Relaxed structures from a DFT study of the aqueous cleavage of the Si-Si bond of Si(SiH3)2(OH)-SiH3 (a cluster model of silicon) by H3PO4; 3 further explicit waters

They can include metastable forms and fragments. Learned potentials proposed many of the starting structures.

The reactants' complex (19 H, 8 O, 1 P and 4 Si atoms, singlet), relaxed in B3LYP-D4 in a continuum of water:
32
pbc="F F F"
O -0.724 0.939 -0.26
Si 0.474 1.937 0.351
Si 0.937 3.685 -1.157
Si 2.488 0.796 0.786
Si -0.354 2.807 2.369
O 1.341 -2.501 -3.166
P 0.382 -2.076 -1.981
O 1.242 -2.28 -0.693
O -0.07 -0.678 -2.219
O -0.773 -3.129 -1.976
O -2.101 -0.881 1.151
O -2.958 -2.527 -0.819
O 0.09 -2.41 1.579
H -1.663 -0.115 0.695
H 1.398 3.141 -2.463
H -0.271 4.52 -1.402
H 2.009 4.557 -0.606
H 3.428 1.769 1.409
H 2.294 -0.334 1.732
H 3.115 0.279 -0.458
H -1.617 3.563 2.148
H 0.654 3.729 2.957
H -0.626 1.716 3.343
H 1.724 -3.394 -3.105
H 0.756 -2.322 0.217
H -2.67 -0.508 1.841
H -0.48 0.343 -1.026
H -1.66 -2.861 -1.516
H -2.744 -1.895 -0.084
H -3.555 -2.044 -1.412
H 0.665 -1.972 2.226
H -0.73 -1.854 1.539

The products' complex (19 H, 8 O, 1 P and 4 Si atoms, singlet), relaxed in B3LYP-D4 in a continuum of water:
32
pbc="F F F"
O -0.024 -2.423 1.217
Si -0.78 -0.986 0.966
Si -0.508 0.421 2.822
Si -3.023 -1.317 0.319
Si 3.351 -0.323 0.461
O 0.98 1.047 -2.215
P -0.098 -0.031 -1.848
O 0.038 -0.199 -0.288
O 0.103 -1.283 -2.612
O -1.527 0.566 -2.094
O -1.896 2.646 -0.609
O 0.854 3.084 -0.548
O 0.464 -3.599 -1.155
H 0.17 -2.959 0.397
H -1.118 -0.181 4.035
H 0.93 0.693 3.077
H -1.199 1.704 2.523
H -3.738 -0.026 0.149
H -3.102 -2.094 -0.946
H -3.702 -2.092 1.393
H 2.855 1.073 0.461
H 4.82 -0.314 0.684
H 3.064 -0.97 -0.84
H 0.985 1.862 -1.622
H 2.703 -1.083 1.555
H 0.383 -2.816 -1.751
H -1.738 1.394 -1.529
H -2.222 2.379 0.265
H -0.96 2.913 -0.466
H 1.211 3.943 -0.828
H 1.388 -3.881 -1.233
H 1.337 2.854 0.264

A reactant or product on its own (9 H, 5 O, 1 P and 3 Si atoms, singlet), relaxed in B3LYP-D4 in a continuum of water:
18
pbc="F F F"
O -0.175 -0.19 -2.768
P -0.196 -1.213 -1.711
O 1.22 -1.8 -1.306
O -1.113 -2.425 -2.146
O -0.742 -0.756 -0.325
Si -0.516 0.463 0.833
O -1.809 0.352 1.85
Si -0.684 2.541 -0.248
Si 1.524 -0.008 1.905
H 1.787 -2.067 -2.051
H -1.175 -3.163 -1.513
H -1.856 -0.373 2.494
H -0.681 3.625 0.769
H 0.478 2.723 -1.154
H -1.943 2.606 -1.035
H 1.702 0.909 3.061
H 1.53 -1.413 2.39
H 2.647 0.189 0.954
